Relaxed structures from a DFT study of the intrinsic stacking fault on (111) in a random zinc-blende In0.25Ga0.75P alloy

They can include metastable forms and reference structures, such as a clean host or a free molecule. Learned potentials proposed many of the starting structures, and made any amorphous part.

The alloy (54 Ga, 18 In and 72 P atoms), relaxed in r2SCAN:
144
Lattice="11.8058 -6.8161 0 0 13.6322 0 1.9676 1.136 19.3065" pbc="T T T"
In 9.856 -5.615 0.401
Ga 7.864 -2.269 0.35
Ga 5.869 1.095 0.401
Ga 9.851 1.078 0.37
Ga 1.999 1.159 0.411
Ga 0.049 4.543 0.353
Ga 3.879 4.54 0.423
In 7.801 4.569 0.414
Ga 1.98 7.916 0.422
Ga 5.868 7.98 0.385
In 0.055 11.341 0.405
Ga 3.952 11.323 0.405
P 7.878 -2.417 2.722
P 11.961 -2.381 2.72
P 5.799 1.204 2.74
P 9.94 1.203 2.719
P 1.953 1.121 2.8
P 3.947 4.552 2.806
P 1.953 7.917 2.82
P 5.894 7.942 2.774
P 3.776 11.264 2.771
P 11.774 4.566 2.931
P 7.868 4.742 2.919
P 9.878 7.958 2.93
Ga 3.926 9.032 3.547
Ga 11.846 -4.561 3.643
In 5.846 -1.165 3.58
In 9.922 -1.17 3.562
Ga 3.881 2.295 3.596
In 7.871 2.331 3.639
Ga 11.832 2.295 3.63
Ga 1.997 5.64 3.582
Ga 5.861 5.718 3.647
Ga 7.864 9.009 3.614
Ga 1.919 12.512 3.609
Ga 9.85 5.728 3.708
P 4.061 9.024 5.911
P 11.794 -4.529 6.038
P 3.916 2.27 6.004
P 11.713 2.35 6.026
P 1.981 5.526 5.967
P 5.883 5.625 6.043
P 7.886 8.957 6.005
P 1.842 12.594 5.983
P 10.008 -1.052 6.082
P 5.916 -0.971 6.093
P 9.803 5.685 6.075
P 7.864 2.296 6.168
In 7.936 -2.269 6.834
Ga 1.947 1.184 6.831
Ga 3.927 4.498 6.828
Ga 11.763 4.6 6.81
In 1.981 7.907 6.821
Ga 5.924 7.872 6.801
Ga 9.873 7.923 6.83
In 3.889 11.376 6.84
Ga 11.848 -2.299 6.866
Ga 5.873 1.239 6.877
Ga 9.824 1.169 6.88
Ga 7.866 4.557 6.876
P 9.722 1.092 9.245
P 1.985 1.164 9.23
P 3.907 4.521 9.232
P 11.815 4.646 9.192
P 5.833 7.874 9.182
P 9.968 7.899 9.22
P 11.827 -2.278 9.258
P 7.974 -2.199 9.337
P 5.852 1.294 9.252
P 7.891 4.569 9.266
P 2.064 7.854 9.357
P 3.808 11.294 9.362
Ga 5.876 5.631 9.985
Ga 9.871 5.677 10.04
Ga 11.844 -4.535 10.053
In 5.87 -1.081 10.136
Ga 9.901 -1.12 10.097
Ga 3.89 2.305 10.063
Ga 7.837 2.306 10.06
In 11.792 2.272 10.062
Ga 1.973 5.616 10.079
Ga 3.97 9.04 10.069
In 7.893 9.051 10.073
Ga 1.922 12.559 10.053
P 5.908 5.543 12.339
P 11.781 -4.52 12.445
P 7.842 2.244 12.449
P 3.884 2.268 12.449
P 9.968 5.598 12.427
P 4.11 9.132 12.413
P 1.952 12.641 12.421
P 9.842 -1.117 12.479
P 1.847 5.605 12.452
P 11.727 2.191 12.571
P 7.906 9.222 12.582
P 5.9 -1.082 12.664
Ga 5.858 3.35 13.182
Ga 9.798 3.35 13.244
Ga 11.806 6.877 13.244
Ga 9.878 -3.346 13.291
Ga 3.901 0.034 13.284
Ga 7.908 0.008 13.296
Ga 11.771 -0.039 13.316
Ga 1.932 3.386 13.272
In 3.928 6.774 13.299
In 7.897 6.797 13.27
In 2.012 10.249 13.26
Ga 5.952 10.282 13.354
P 5.75 3.446 15.54
P 3.784 -0.089 15.645
P 9.804 3.266 15.597
P 11.77 6.959 15.626
P 9.871 -3.341 15.675
P 7.982 -0.064 15.669
P 11.854 -0.004 15.7
P 1.95 3.435 15.662
P 5.931 10.229 15.727
P 3.961 6.81 15.833
P 7.857 6.952 15.783
P 2.11 10.125 15.774
Ga 1.948 1.184 16.436
In 11.817 4.547 16.42
Ga 9.828 8.061 16.443
Ga 7.898 -2.287 16.491
Ga 11.825 -2.242 16.472
In 5.867 1.096 16.469
Ga 9.883 1.074 16.505
Ga 3.895 4.54 16.49
In 7.813 4.536 16.482
Ga 3.982 11.323 16.508
Ga 1.997 7.904 16.551
Ga 5.89 7.996 16.577
P 11.828 -2.113 18.837
P 2.079 1.201 18.797
P 9.745 8.051 18.797
P 7.879 -2.262 18.888
P 9.821 1.136 18.911
P 11.782 4.432 18.922
P 3.941 4.526 18.877
P 1.994 7.939 18.926
P 4.071 11.266 18.87
P 5.892 1.095 19.007
P 7.713 4.457 18.985
P 5.897 7.937 18.954

The alloy (54 Ga, 18 In and 72 P atoms), relaxed in r2SCAN:
144
Lattice="11.8058 -6.8161 0 0 13.6322 0 -1.9676 1.136 19.3046" pbc="T T T"
Ga 7.864 -2.27 0.312
In 9.848 -5.604 0.401
Ga 5.864 1.092 0.407
Ga 9.844 1.068 0.394
Ga 1.995 1.164 0.408
Ga 3.871 4.544 0.429
Ga 0.049 4.551 0.362
In 7.794 4.566 0.409
Ga 1.993 7.91 0.398
Ga 5.866 7.99 0.393
In 0.054 11.346 0.423
Ga 3.954 11.314 0.418
P 7.88 -2.42 2.668
P 5.797 1.199 2.749
P 0.158 4.446 2.735
P 1.953 1.133 2.791
P 9.936 1.184 2.752
P 3.939 4.563 2.815
P 1.978 7.905 2.781
P 5.891 7.963 2.789
P 3.792 11.254 2.791
P 9.863 -5.649 2.929
P 7.859 4.745 2.91
P -0.027 11.39 2.953
In 5.881 -1.177 3.574
In 9.895 -1.208 3.583
Ga 1.944 -1.105 3.599
Ga 0.037 2.26 3.639
Ga 3.881 2.304 3.594
Ga 1.994 5.656 3.611
Ga 5.856 5.738 3.636
Ga 3.913 9.02 3.594
Ga 7.854 9.049 3.626
Ga 0.069 9.086 3.573
In 7.861 2.34 3.651
Ga 9.832 5.752 3.687
P 0.129 9.01 5.934
P 1.995 -0.965 5.963
P -0.008 2.273 6.03
P 3.928 2.302 6.001
P 1.959 5.613 6.017
P 5.85 5.69 6.025
P 9.706 5.774 6.041
P 3.957 8.952 5.987
P 7.835 9.099 6.03
P 9.857 -1.306 6.109
P 6.084 -1.048 6.085
P 7.781 2.358 6.182
Ga 9.809 -5.624 6.835
In 3.993 -2.263 6.795
Ga 1.968 1.232 6.82
Ga 3.933 4.539 6.831
Ga 7.802 4.626 6.846
Ga 2.003 7.859 6.791
Ga 5.927 7.914 6.827
In -0.011 11.385 6.819
Ga 7.892 -2.319 6.903
In 9.868 1.091 6.89
Ga 5.85 1.174 6.867
Ga 0.023 4.489 6.868
P 9.852 -5.64 9.233
P 5.762 1.09 9.235
P 1.931 1.284 9.208
P 3.959 4.55 9.235
P 7.87 4.662 9.218
P 1.901 7.863 9.175
P 6.027 7.893 9.217
P 7.877 -2.284 9.286
P 4.023 -2.204 9.305
P -0.012 4.517 9.259
P -0.117 11.3 9.347
P 9.94 1.041 9.413
Ga 1.958 5.624 9.987
Ga 5.92 5.676 10.048
Ga 7.901 -4.542 10.066
Ga 9.845 -1.209 10.092
In 1.937 -1.076 10.132
Ga 5.943 -1.124 10.092
Ga -0.029 2.294 10.052
Ga 3.892 2.301 10.059
In 7.837 2.274 10.052
Ga 9.799 5.75 10.05
Ga 0.049 9.047 10.074
In 3.954 9.052 10.062
P 1.981 5.542 12.341
P 3.902 2.246 12.449
P -0.043 2.26 12.441
P 6.025 5.598 12.431
P 9.825 5.823 12.42
P 0.18 9.137 12.415
P 7.844 -4.528 12.454
P 9.717 -1.218 12.46
P 5.899 -1.117 12.475
P 7.782 2.191 12.565
P 3.97 9.225 12.573
P 1.965 -1.079 12.66
Ga 1.922 3.35 13.186
Ga 5.858 3.351 13.247
Ga 7.87 6.869 13.249
Ga 9.808 -3.44 13.269
Ga 5.942 -3.346 13.289
Ga -0.033 0.032 13.287
Ga 3.971 0.011 13.297
Ga 7.832 -0.04 13.309
In 9.877 3.429 13.254
In -0.004 6.774 13.292
In 3.962 6.804 13.274
Ga 2.019 10.286 13.352
P 1.815 3.445 15.544
P 5.87 3.271 15.6
P 7.836 6.953 15.633
P -0.148 13.544 15.648
P 9.827 -3.387 15.658
P 5.939 -3.34 15.673
P 4.049 -0.062 15.668
P 7.919 -0.003 15.693
P 1.998 10.23 15.724
P 9.983 3.309 15.772
P 0.029 6.812 15.828
P 3.929 6.952 15.783
Ga 9.819 -5.635 16.44
In 7.886 4.541 16.435
Ga 5.895 8.063 16.446
Ga 3.962 -2.287 16.482
Ga 7.897 -2.242 16.459
In 1.934 1.094 16.476
Ga 5.949 1.079 16.501
Ga 9.867 1.088 16.549
Ga -0.04 4.543 16.488
In 3.876 4.537 16.486
Ga 0.048 11.325 16.509
Ga 1.962 7.996 16.569
P 7.898 -2.108 18.821
P -1.864 1.203 18.802
P 5.804 8.055 18.801
P 3.939 -2.262 18.875
P 5.881 1.141 18.905
P 9.861 1.125 18.925
P 7.848 4.426 18.941
P 0.001 4.531 18.876
P 1.971 7.935 18.943
P 0.132 11.269 18.873
P 1.951 1.089 19.015
P 3.767 4.454 18.99

The alloy (54 Ga, 18 In and 72 P atoms), relaxed in r2SCAN:
144
Lattice="11.8058 -6.8161 0 0 13.6322 0 0 -2.272 19.3082" pbc="T T T"
Ga 7.863 -2.259 0.32
In 9.852 -5.621 0.385
Ga 3.957 -2.302 0.382
Ga 5.872 1.086 0.406
Ga 9.851 1.069 0.369
Ga 2.005 1.15 0.409
Ga 0.04 4.546 0.383
Ga 3.883 4.53 0.42
In 7.809 4.564 0.41
Ga 1.984 7.923 0.414
Ga 5.864 7.987 0.413
In 0.062 11.347 0.409
P 7.875 -2.392 2.68
P 3.787 -2.348 2.741
P 9.939 1.192 2.719
P 1.967 1.102 2.797
P 5.805 1.183 2.751
P 0.141 4.444 2.763
P 3.958 4.538 2.797
P 1.959 7.937 2.805
P 5.89 7.964 2.819
P 9.874 -5.678 2.908
P 11.786 4.581 2.937
P 7.883 4.738 2.914
Ga 2.021 5.66 3.548
Ga 7.892 -4.57 3.585
In 5.852 -1.186 3.612
In 9.883 -1.168 3.614
Ga 1.946 -1.136 3.634
Ga 0.048 2.223 3.616
Ga 3.889 2.276 3.603
In 7.872 2.326 3.637
Ga 5.873 5.708 3.633
Ga 0.02 9.119 3.601
Ga 3.905 9.084 3.564
Ga 9.858 5.734 3.715
P 2.089 5.618 5.912
P 3.936 9.253 5.937
P 8.023 -4.448 5.96
P 1.957 -1.136 6.027
P 0.029 2.124 5.993
P 3.93 2.208 6.017
P 11.66 2.35 5.98
P 5.912 5.557 6.017
P 5.892 -1.113 6.145
P 9.813 5.692 6.089
P 9.74 -1.054 6.15
P 7.83 2.266 6.164
Ga 9.859 -5.687 6.839
Ga 3.912 -2.195 6.845
Ga 1.976 1.092 6.839
Ga 3.953 4.459 6.789
Ga 11.786 4.579 6.833
In 1.935 7.981 6.811
In 5.952 7.984 6.777
Ga 7.832 -2.26 6.875
Ga 5.886 1.136 6.897
Ga 9.795 1.197 6.877
In 0.027 4.5 6.855
Ga 7.888 4.518 6.863
P 9.847 -5.673 9.241
P 7.743 -2.33 9.241
P 3.885 -2.135 9.227
P 1.943 1.11 9.239
P 9.851 1.244 9.243
P 3.863 4.456 9.174
P 7.991 4.494 9.245
P 0.015 11.386 9.232
P 5.915 1.147 9.283
P 1.849 7.89 9.34
P 6 8.033 9.29
P 0.103 4.445 9.383
Ga 3.906 2.22 9.997
Ga 9.874 5.698 10.048
Ga 7.921 -4.535 10.095
Ga 1.928 -1.113 10.052
Ga 5.858 -1.119 10.06
In 9.816 -1.147 10.06
Ga 0.002 2.203 10.079
Ga 7.893 2.269 10.059
Ga 11.775 2.337 10.067
Ga 2.011 5.637 10.067
In 5.912 5.658 10.059
In 3.906 9.136 10.136
P 3.938 2.138 12.348
P 1.921 -1.144 12.441
P 7.994 2.192 12.44
P 11.796 2.415 12.431
P 2.144 5.727 12.411
P 9.816 5.705 12.443
P 11.683 -4.624 12.451
P 7.87 -4.531 12.476
P 5.87 -1.168 12.45
P 9.753 -1.222 12.57
P 5.934 5.82 12.572
P 3.934 9.138 12.662
Ga 3.889 -0.057 13.184
Ga 7.827 -0.059 13.244
Ga 9.839 3.47 13.246
Ga 11.775 -6.841 13.271
Ga 9.8 -3.452 13.313
Ga 5.94 -3.403 13.296
In 1.956 3.368 13.301
In 5.924 3.398 13.273
In 0.039 6.835 13.258
Ga 7.91 6.875 13.29
Ga 1.938 10.259 13.285
Ga 3.984 6.873 13.357
P 3.781 0.046 15.543
P 7.839 -0.137 15.596
P 9.803 3.554 15.63
P 1.822 10.139 15.643
P 11.792 -6.788 15.661
P 6.018 -3.473 15.666
P 9.888 -3.412 15.697
P 3.964 6.822 15.728
P 7.907 6.884 15.675
P 1.995 3.405 15.838
P 5.89 3.547 15.786
P 0.144 6.716 15.773
In 9.854 1.14 16.424
Ga 11.79 4.592 16.433
Ga 7.857 4.655 16.45
Ga 9.862 -5.648 16.47
In 3.905 -2.306 16.46
Ga 7.917 -2.329 16.496
Ga 1.924 1.136 16.501
In 5.848 1.129 16.485
Ga 2.015 7.918 16.502
Ga 5.932 7.934 16.488
Ga 0.03 4.495 16.556
Ga 3.926 4.591 16.585
P 9.862 -5.522 18.835
P 0.114 -2.208 18.793
P 7.766 4.642 18.805
P 7.853 -2.267 18.897
P 9.824 1.019 18.928
P 1.965 1.117 18.893
P 0.028 4.527 18.932
P 2.105 7.862 18.863
P 5.913 7.958 18.882
P 3.929 -2.31 18.994
P 5.751 1.04 18.989
P 3.934 4.527 18.964

The alloy (54 Ga, 18 In and 72 P atoms), relaxed in r2SCAN:
144
Lattice="11.8058 -6.8161 0 0 13.6322 0 -1.9676 1.136 19.3095" pbc="T T T"
Ga 7.859 -2.274 0.318
In 9.865 -5.617 0.393
Ga 5.873 1.095 0.407
Ga 9.839 1.064 0.365
Ga 2.003 1.165 0.409
Ga 3.884 4.544 0.423
Ga 0.049 4.553 0.371
In 7.807 4.564 0.435
Ga 1.981 7.913 0.406
Ga 5.871 7.982 0.385
Ga 3.952 11.314 0.416
In 0.064 11.353 0.42
P 7.863 -2.424 2.678
P 5.807 1.205 2.749
P 9.919 1.177 2.711
P 0.151 4.457 2.749
P 1.96 1.137 2.794
P 3.957 4.563 2.807
P 1.95 7.917 2.797
P 5.899 7.953 2.779
P 3.782 11.253 2.788
P 9.892 -5.676 2.921
P 7.881 4.733 2.944
P -0.008 11.401 2.951
In 5.854 -1.172 3.569
In 9.876 -1.196 3.573
Ga 1.955 -1.094 3.624
Ga 0.045 2.265 3.634
Ga 3.888 2.306 3.587
Ga 2.013 5.659 3.589
Ga 5.875 5.733 3.637
Ga 3.914 9.013 3.561
Ga 7.886 9.02 3.587
Ga 0.012 9.103 3.562
In 7.877 2.321 3.672
Ga 9.864 5.732 3.716
P 3.938 8.932 5.925
P -0.162 9.111 5.909
P 1.987 -0.953 5.995
P 0.02 2.313 6.013
P 3.943 2.309 5.982
P 2.049 5.597 5.97
P 5.929 5.675 6.017
P 7.979 9.001 5.963
P 9.695 -1.236 6.09
P 5.874 -1.011 6.08
P 9.85 5.702 6.076
P 7.857 2.278 6.204
In 1.93 10.252 6.719
Ga 9.844 -3.465 6.844
In 5.938 -3.422 6.824
Ga -0.014 0.071 6.809
Ga 3.946 0.101 6.836
Ga 1.989 3.379 6.812
Ga 5.867 3.432 6.822
Ga 3.96 6.727 6.808
Ga 7.879 6.8 6.827
Ga 7.84 -0.007 6.89
Ga 9.82 3.457 6.856
In -0.023 6.773 6.86
P 9.845 -3.43 9.245
P 7.908 -0.119 9.244
P -0.101 0.101 9.189
P 4.052 0.074 9.222
P 1.934 3.367 9.214
P 5.785 3.465 9.201
P 9.947 3.495 9.237
P 3.923 6.685 9.201
P 7.833 6.837 9.228
P 1.89 10.186 9.231
P 6.02 -3.357 9.341
P -0.013 6.792 9.394
Ga -0.029 2.293 10.044
In 7.863 2.277 10.023
Ga 1.964 5.607 10.016
Ga 5.906 5.667 10.032
Ga 9.814 5.753 10.012
Ga 7.914 -4.546 10.087
Ga 9.83 -1.201 10.076
In 1.954 -1.08 10.091
Ga 5.947 -1.114 10.089
Ga 3.902 2.296 10.053
Ga 0.014 9.086 10.064
In 3.952 9.059 10.083
P -0.036 2.268 12.445
P 1.992 5.53 12.374
P 6.037 5.599 12.427
P 9.838 5.826 12.4
P 0.148 9.153 12.416
P 7.854 -4.525 12.479
P 9.702 -1.21 12.456
P 5.884 -1.117 12.481
P 3.905 2.244 12.454
P 7.788 2.186 12.547
P 1.967 -1.084 12.633
P 3.964 9.231 12.595
Ga 1.929 3.343 13.211
Ga 5.865 3.351 13.239
Ga 7.884 6.867 13.248
Ga 9.816 -3.43 13.279
Ga 5.941 -3.344 13.303
Ga -0.025 0.033 13.274
Ga 3.962 0.009 13.3
Ga 7.821 -0.038 13.313
In 9.86 3.443 13.273
In -0.009 6.779 13.283
In 3.974 6.804 13.284
Ga 2.002 10.288 13.35
P 5.875 3.269 15.595
P 1.817 3.442 15.566
P 7.841 6.953 15.632
P -0.144 13.543 15.638
P 9.83 -3.379 15.666
P 5.939 -3.34 15.686
P 4.04 -0.065 15.669
P 7.914 -0.003 15.695
P 1.99 10.233 15.722
P 9.974 3.314 15.785
P 0.027 6.814 15.823
P 3.93 6.955 15.793
Ga 9.827 -5.634 16.431
In 7.88 4.548 16.446
Ga 7.897 -2.239 16.472
In 1.932 1.09 16.488
Ga 5.942 1.076 16.497
Ga 9.866 1.087 16.547
Ga -0.039 4.549 16.499
In 3.886 4.537 16.49
Ga 5.901 8.06 16.454
Ga 0.045 11.326 16.509
Ga 3.957 11.343 16.486
Ga 1.957 7.999 16.572
P 7.9 -2.112 18.838
P -1.847 1.202 18.792
P 5.815 8.045 18.809
P 3.938 -2.266 18.879
P 5.878 1.133 18.897
P 9.862 1.121 18.922
P 7.854 4.43 18.949
P 0.006 4.534 18.888
P 1.967 7.938 18.95
P 0.134 11.268 18.873
P 1.959 1.089 19.025
P 3.784 4.457 18.994

The alloy (54 Ga, 18 In and 72 P atoms), relaxed in r2SCAN:
144
Lattice="11.8058 -6.8161 0 0 13.6322 0 0 -2.272 19.3086" pbc="T T T"
Ga 7.858 -2.268 0.324
In 9.864 -5.618 0.397
Ga 3.954 -2.314 0.405
Ga 5.871 1.098 0.406
Ga 9.844 1.063 0.365
Ga 2.005 1.168 0.407
Ga 3.886 4.54 0.429
Ga 0.04 4.55 0.379
In 7.812 4.568 0.431
Ga 1.979 7.915 0.407
Ga 5.865 7.981 0.392
In 0.066 11.354 0.405
P 7.864 -2.421 2.685
P 5.806 1.199 2.749
P 9.932 1.17 2.713
P 3.786 -2.376 2.774
P 1.967 1.132 2.793
P 0.138 4.449 2.757
P 3.96 4.554 2.813
P 1.95 7.915 2.797
P 5.892 7.945 2.785
P 9.893 -5.681 2.925
P 11.801 4.58 2.933
P 7.888 4.736 2.939
Ga 7.879 -4.614 3.573
In 5.852 -1.174 3.581
In 9.87 -1.193 3.607
Ga 1.954 -1.103 3.607
Ga 0.053 2.251 3.638
Ga 3.892 2.299 3.605
In 7.883 2.32 3.638
Ga 2.008 5.649 3.571
Ga 3.908 9.025 3.555
Ga 0.017 9.109 3.568
Ga 5.88 5.722 3.651
Ga 9.876 5.725 3.714
P 7.966 -4.629 5.939
P 11.647 2.314 5.921
P 2.043 5.587 5.942
P 3.923 8.958 5.916
P 1.981 -0.973 5.972
P 0.033 2.291 6.019
P 3.945 2.294 6.009
P 5.936 5.662 6.038
P 9.685 -1.227 6.134
P 5.861 -1.017 6.096
P 9.869 5.688 6.076
P 7.863 2.277 6.16
Ga 3.945 6.746 6.74
Ga 9.845 -3.491 6.805
In 5.935 -3.431 6.841
Ga 0.008 0.043 6.834
In 11.802 -0.026 6.847
Ga 3.912 0.069 6.847
Ga 1.991 3.383 6.822
Ga 5.892 3.399 6.839
Ga 7.91 6.804 6.8
In 1.923 10.26 6.781
Ga 7.808 0.025 6.903
Ga 9.798 3.444 6.865
P 3.847 6.784 9.1
P 9.873 -3.542 9.182
P 0.015 0.002 9.234
P 3.89 -0.033 9.239
P 5.883 3.286 9.225
P 1.955 3.391 9.23
P 7.982 6.876 9.185
P 7.76 0.05 9.263
P 9.816 3.431 9.258
P 1.859 10.324 9.312
P 6.027 -3.359 9.365
P 0.102 6.907 9.372
Ga 0.005 2.233 10.028
Ga 3.906 2.218 9.995
Ga 7.875 2.27 10.05
Ga 2.01 5.659 10.018
In 5.916 5.689 10.02
Ga 9.866 5.704 10.04
Ga 7.943 -4.557 10.086
In 9.825 -1.172 10.051
Ga 1.931 -1.094 10.076
Ga 5.863 -1.105 10.09
Ga 11.772 2.353 10.096
In 3.914 9.099 10.124
P 11.683 -4.598 12.42
P 3.946 2.135 12.355
P 8.001 2.198 12.442
P 2.142 5.735 12.381
P 9.814 5.714 12.447
P 7.872 -4.539 12.478
P 5.863 -1.157 12.482
P 1.925 -1.129 12.468
P 11.793 2.42 12.463
P 5.939 5.842 12.545
P 9.749 -1.234 12.569
P 3.928 9.124 12.658
Ga 3.889 -0.047 13.22
Ga 11.774 -6.819 13.262
Ga 9.8 -3.456 13.318
Ga 5.936 -3.409 13.291
Ga 7.83 -0.054 13.252
In 1.96 3.378 13.287
In 5.93 3.417 13.257
Ga 9.838 3.48 13.26
In 0.037 6.829 13.257
Ga 7.912 6.877 13.301
Ga 1.942 10.262 13.293
Ga 3.98 6.865 13.354
P 7.845 -0.136 15.604
P 3.785 0.046 15.572
P 9.805 3.556 15.64
P 11.792 -6.778 15.656
P 6.014 -3.476 15.663
P 9.886 -3.416 15.699
P 3.963 6.816 15.724
P 7.905 6.881 15.683
P 1.829 10.14 15.651
P 1.994 3.408 15.825
P 5.895 3.555 15.774
P 0.145 6.714 15.774
In 9.858 1.141 16.435
Ga 11.795 4.6 16.429
Ga 9.86 -5.65 16.476
In 3.909 -2.311 16.481
Ga 7.913 -2.333 16.496
Ga 1.923 1.144 16.502
In 5.856 1.14 16.488
Ga 7.862 4.654 16.457
Ga 2.016 7.916 16.504
Ga 5.927 7.934 16.487
Ga 0.029 4.493 16.551
Ga 3.925 4.587 16.577
P 9.861 -5.521 18.841
P 0.12 -2.198 18.789
P 7.777 4.642 18.81
P 7.846 -2.272 18.898
P 9.824 1.021 18.94
P 1.969 1.131 18.892
P 0.023 4.527 18.924
P 2.104 7.859 18.866
P 5.907 7.958 18.88
P 3.928 -2.314 19.017
P 5.754 1.054 18.993
P 3.932 4.527 18.954

The alloy (54 Ga, 18 In and 72 P atoms), relaxed in r2SCAN:
144
Lattice="11.8058 -6.8161 0 0 13.6322 0 1.9676 1.136 19.3074" pbc="T T T"
Ga 7.851 -2.275 0.326
In 9.861 -5.618 0.399
Ga 5.868 1.091 0.401
Ga 9.844 1.069 0.366
Ga 2.002 1.163 0.409
Ga 0.047 4.549 0.377
Ga 3.884 4.543 0.42
In 7.804 4.568 0.438
Ga 1.975 7.912 0.402
Ga 5.87 7.981 0.395
In 0.062 11.348 0.412
Ga 3.954 11.317 0.419
P 7.853 -2.427 2.688
P 5.803 1.2 2.741
P 9.935 1.186 2.714
P 11.96 -2.362 2.755
P 1.967 1.133 2.794
P 3.962 4.562 2.8
P 1.944 7.916 2.79
P 5.9 7.951 2.791
P 3.794 11.258 2.792
P 11.801 4.581 2.942
P 7.882 4.744 2.946
P 9.897 7.959 2.927
Ga 3.901 9.011 3.546
Ga 11.862 -4.558 3.639
In 5.858 -1.161 3.604
In 9.869 -1.192 3.555
Ga 3.892 2.309 3.586
In 7.875 2.323 3.634
Ga 11.829 2.297 3.592
Ga 2.022 5.658 3.579
Ga 7.889 9.016 3.604
Ga 1.954 12.529 3.614
Ga 5.87 5.73 3.653
Ga 9.875 5.733 3.713
P 3.907 8.929 5.901
P 11.843 -4.514 6.022
P 3.944 2.315 5.981
P 11.66 2.316 5.955
P 2.064 5.597 5.954
P 5.915 5.665 6.041
P 7.985 8.995 5.983
P 1.976 12.663 5.979
P 9.677 -1.225 6.067
P 5.873 -0.989 6.126
P 9.865 5.697 6.07
P 7.846 2.28 6.154
Ga 9.869 -3.448 6.816
In 11.785 -0.061 6.806
Ga 3.902 0.109 6.826
Ga 2 3.392 6.817
Ga 5.879 3.409 6.84
Ga 9.779 3.451 6.836
Ga 3.949 6.748 6.827
Ga 7.889 6.768 6.819
Ga 11.805 6.873 6.835
In 5.908 10.198 6.77
In 1.955 10.266 6.803
Ga 7.857 0.032 6.912
P 9.956 -3.364 9.196
P 3.819 0.112 9.204
P 1.98 3.408 9.223
P 5.856 3.367 9.232
P 9.745 3.462 9.212
P 7.862 6.683 9.208
P 3.914 6.791 9.235
P 11.781 6.842 9.234
P 11.852 -0.117 9.321
P 7.996 0.054 9.274
P 5.819 10.175 9.27
P 2.069 10.312 9.339
Ga 11.841 -4.528 10.043
Ga 5.876 5.621 9.98
Ga 9.85 5.669 10.032
Ga 1.943 12.581 10.049
Ga 9.89 -1.154 10.085
In 5.873 -1.081 10.101
Ga 3.892 2.302 10.055
Ga 7.845 2.299 10.051
In 11.793 2.274 10.083
Ga 1.988 5.624 10.065
Ga 3.948 9.05 10.058
In 7.914 9.066 10.062
P 5.915 5.541 12.344
P 11.784 -4.514 12.448
P 1.853 5.61 12.448
P 9.973 5.6 12.428
P 4.086 9.13 12.412
P 1.964 12.647 12.427
P 9.822 -1.137 12.478
P 7.839 2.246 12.453
P 3.893 2.269 12.451
P 5.894 -1.086 12.641
P 11.717 2.185 12.593
P 7.914 9.235 12.577
Ga 5.861 3.354 13.196
Ga 11.813 6.882 13.245
Ga 9.882 -3.35 13.312
Ga 11.762 -0.053 13.308
Ga 3.909 0.037 13.288
Ga 7.899 0.004 13.292
Ga 1.941 3.39 13.271
Ga 9.792 3.355 13.254
In 3.933 6.773 13.306
In 7.902 6.807 13.265
In 1.999 10.254 13.275
Ga 5.942 10.278 13.336
P 3.793 -0.087 15.647
P 9.805 3.271 15.605
P 5.752 3.449 15.555
P 11.774 6.96 15.629
P 9.876 -3.342 15.691
P 7.979 -0.066 15.664
P 11.851 -0.011 15.693
P 1.955 3.438 15.661
P 5.928 10.229 15.713
P 3.964 6.813 15.837
P 7.863 6.957 15.779
P 2.109 10.129 15.788
Ga 1.954 1.185 16.432
In 11.817 4.551 16.437
Ga 7.891 -2.29 16.483
Ga 11.831 -2.241 16.48
In 5.872 1.096 16.478
Ga 9.88 1.073 16.497
Ga 3.894 4.544 16.498
In 7.817 4.543 16.49
Ga 1.992 7.901 16.546
Ga 9.831 8.059 16.454
Ga 3.986 11.326 16.509
Ga 5.895 8.001 16.574
P 11.83 -2.113 18.845
P 2.083 1.202 18.793
P 9.745 8.047 18.808
P 7.869 -2.269 18.878
P 9.814 1.132 18.901
P 11.784 4.432 18.942
P 3.938 4.531 18.887
P 1.987 7.933 18.92
P 4.073 11.267 18.872
P 5.891 1.089 19.015
P 7.718 4.457 18.992
P 5.9 7.939 18.952
